Relaxed structures: Ti3Mo

In Ti3Mo, every Ti atom was replaced by Sc, Zr or Hf. Each began in the structure of Ti3Mo, and the atoms and the lattice relaxed within its symmetry.

Ti3Mo (Immm), relaxed in AM05 (VASP):
{"group": "Immm", "cell": {"a": 3.156, "b": 4.533, "c": 8.96}, "sites": [["Mo", "2c", 0, 0, 0.5], ["Ti", "2a", 0, 0, 0], ["Ti", "4j", 0, 0.5, 0.2272]]}

Ti3Mo (Immm), relaxed in rMS-RPBEl (VASP):
{"group": "Immm", "cell": {"a": 3.196, "b": 4.572, "c": 9.165}, "sites": [["Mo", "2c", 0, 0, 0.5], ["Ti", "2a", 0, 0, 0], ["Ti", "4j", 0, 0.5, 0.2241]]}

Ti3Mo (Immm), relaxed in r2SCAN+SOC (our DFT code):
{"group": "Immm", "cell": {"a": 3.193, "b": 4.566, "c": 9.123}, "sites": [["Mo", "2c", 0, 0, 0.5], ["Ti", "2a", 0, 0, 0], ["Ti", "4j", 0, 0.5, 0.2235]]}

Ti3Mo (Immm), relaxed in HSE06 (our DFT code):
{"group": "Immm", "cell": {"a": 3.191, "b": 4.533, "c": 9.166}, "sites": [["Mo", "2c", 0, 0, 0.5], ["Ti", "2a", 0, 0, 0], ["Ti", "4j", 0, 0.5, 0.2206]]}

Ti3Mo (Immm), relaxed in LDA (SIESTA):
{"group": "Immm", "cell": {"a": 3.136, "b": 4.5, "c": 8.882}, "sites": [["Mo", "2c", 0, 0, 0.5], ["Ti", "2a", 0, 0, 0], ["Ti", "4j", 0, 0.5, 0.2281]]}

Sc3Mo (Immm), unstable to distortion according to a learned potential, relaxed in r2SCAN (our DFT code):
{"group": "Immm", "cell": {"a": 4.07, "b": 4.819, "c": 8.501}, "sites": [["Mo", "2c", 0, 0, 0.5], ["Sc", "2a", 0, 0, 0], ["Sc", "4j", 0, 0.5, 0.2316]]}

Sc3Mo (Immm), unstable to distortion according to a learned potential, relaxed in PBEsol (our DFT code):
{"group": "Immm", "cell": {"a": 4.001, "b": 4.756, "c": 8.41}, "sites": [["Mo", "2c", 0, 0, 0.5], ["Sc", "2a", 0, 0, 0], ["Sc", "4j", 0, 0.5, 0.2313]]}

Sc3Mo (Immm), unstable to distortion according to a learned potential, relaxed in rMS-RPBEl (VASP):
{"group": "Immm", "cell": {"a": 4.127, "b": 4.791, "c": 8.624}, "sites": [["Mo", "2c", 0, 0, 0.5], ["Sc", "2a", 0, 0, 0], ["Sc", "4j", 0, 0.5, 0.2338]]}

Sc3Mo (Immm), unstable to distortion according to a learned potential, relaxed in r2SCAN+SOC (our DFT code):
{"group": "Immm", "cell": {"a": 4.072, "b": 4.816, "c": 8.501}, "sites": [["Mo", "2c", 0, 0, 0.5], ["Sc", "2a", 0, 0, 0], ["Sc", "4j", 0, 0.5, 0.2317]]}

Sc3Mo (Immm), unstable to distortion according to a learned potential, relaxed in HSE06 (our DFT code):
{"group": "Immm", "cell": {"a": 4.086, "b": 4.772, "c": 8.634}, "sites": [["Mo", "2c", 0, 0, 0.5], ["Sc", "2a", 0, 0, 0], ["Sc", "4j", 0, 0.5, 0.23]]}

Zr3Mo (Immm), relaxed in r2SCAN (our DFT code):
{"group": "Immm", "cell": {"a": 3.421, "b": 4.955, "c": 9.948}, "sites": [["Mo", "2c", 0, 0, 0.5], ["Zr", "2a", 0, 0, 0], ["Zr", "4j", 0, 0.5, 0.2174]]}

Zr3Mo (Immm), relaxed in PBEsol (our DFT code):
{"group": "Immm", "cell": {"a": 3.373, "b": 4.912, "c": 9.758}, "sites": [["Mo", "2c", 0, 0, 0.5], ["Zr", "2a", 0, 0, 0], ["Zr", "4j", 0, 0.5, 0.221]]}

Zr3Mo (Immm), relaxed in rMS-RPBEl (VASP):
{"group": "Immm", "cell": {"a": 3.413, "b": 4.955, "c": 9.937}, "sites": [["Mo", "2c", 0, 0, 0.5], ["Zr", "2a", 0, 0, 0], ["Zr", "4j", 0, 0.5, 0.2185]]}

Zr3Mo (Immm), relaxed in r2SCAN+SOC (our DFT code):
{"group": "Immm", "cell": {"a": 3.421, "b": 4.954, "c": 9.951}, "sites": [["Mo", "2c", 0, 0, 0.5], ["Zr", "2a", 0, 0, 0], ["Zr", "4j", 0, 0.5, 0.2174]]}

Zr3Mo (Immm), relaxed in HSE06 (our DFT code):
{"group": "Immm", "cell": {"a": 3.416, "b": 4.937, "c": 9.997}, "sites": [["Mo", "2c", 0, 0, 0.5], ["Zr", "2a", 0, 0, 0], ["Zr", "4j", 0, 0.5, 0.214]]}

Hf3Mo (Immm), relaxed in PBEsol (our DFT code):
{"group": "Immm", "cell": {"a": 3.354, "b": 4.821, "c": 9.758}, "sites": [["Hf", "2a", 0, 0, 0], ["Hf", "4j", 0, 0.5, 0.2196], ["Mo", "2c", 0, 0, 0.5]]}

Hf3Mo (Immm), relaxed in AM05 (VASP):
{"group": "Immm", "cell": {"a": 3.351, "b": 4.816, "c": 9.735}, "sites": [["Hf", "2a", 0, 0, 0], ["Hf", "4j", 0, 0.5, 0.2196], ["Mo", "2c", 0, 0, 0.5]]}

Hf3Mo (Immm), relaxed in rMS-RPBEl (VASP):
{"group": "Immm", "cell": {"a": 3.376, "b": 4.843, "c": 9.847}, "sites": [["Hf", "2a", 0, 0, 0], ["Hf", "4j", 0, 0.5, 0.2182], ["Mo", "2c", 0, 0, 0.5]]}

Hf3Mo (Immm), relaxed in r2SCAN+SOC (our DFT code):
{"group": "Immm", "cell": {"a": 3.394, "b": 4.857, "c": 9.874}, "sites": [["Hf", "2a", 0, 0, 0], ["Hf", "4j", 0, 0.5, 0.2172], ["Mo", "2c", 0, 0, 0.5]]}

Hf3Mo (Immm), relaxed in HSE06 (our DFT code):
{"group": "Immm", "cell": {"a": 3.403, "b": 4.87, "c": 9.958}, "sites": [["Hf", "2a", 0, 0, 0], ["Hf", "4j", 0, 0.5, 0.2142], ["Mo", "2c", 0, 0, 0.5]]}

Hf3Mo (Immm), relaxed in LDA (SIESTA):
{"group": "Immm", "cell": {"a": 3.315, "b": 4.765, "c": 9.618}, "sites": [["Hf", "2a", 0, 0, 0], ["Hf", "4j", 0, 0.5, 0.2213], ["Mo", "2c", 0, 0, 0.5]]}

Hf3Mo (Immm), held on the lattice of Ti3Mo, relaxed in r2SCAN (our DFT code):
{"group": "Immm", "cell": {"a": 3.194, "b": 4.57, "c": 9.112}, "sites": [["Hf", "2a", 0, 0, 0], ["Hf", "4j", 0, 0.5, 0.228], ["Mo", "2c", 0, 0, 0.5]]}

Hf3Mo (Immm), held on the lattice of Ti3Mo, relaxed in PBEsol (our DFT code):
{"group": "Immm", "cell": {"a": 3.158, "b": 4.534, "c": 8.977}, "sites": [["Hf", "2a", 0, 0, 0], ["Hf", "4j", 0, 0.5, 0.2315], ["Mo", "2c", 0, 0, 0.5]]}

Hf3Mo (Immm), held on the lattice of Ti3Mo, relaxed in rMS-RPBEl (VASP):
{"group": "Immm", "cell": {"a": 3.196, "b": 4.572, "c": 9.164}, "sites": [["Hf", "2a", 0, 0, 0], ["Hf", "4j", 0, 0.5, 0.2287], ["Mo", "2c", 0, 0, 0.5]]}

Hf3Mo (Immm), held on the lattice of Ti3Mo, relaxed in r2SCAN+SOC (our DFT code):
{"group": "Immm", "cell": {"a": 3.193, "b": 4.567, "c": 9.122}, "sites": [["Hf", "2a", 0, 0, 0], ["Hf", "4j", 0, 0.5, 0.2278], ["Mo", "2c", 0, 0, 0.5]]}

Hf3Mo (Immm), held on the lattice of Ti3Mo, relaxed in HSE06 (our DFT code):
{"group": "Immm", "cell": {"a": 3.191, "b": 4.534, "c": 9.166}, "sites": [["Hf", "2a", 0, 0, 0], ["Hf", "4j", 0, 0.5, 0.2243], ["Mo", "2c", 0, 0, 0.5]]}
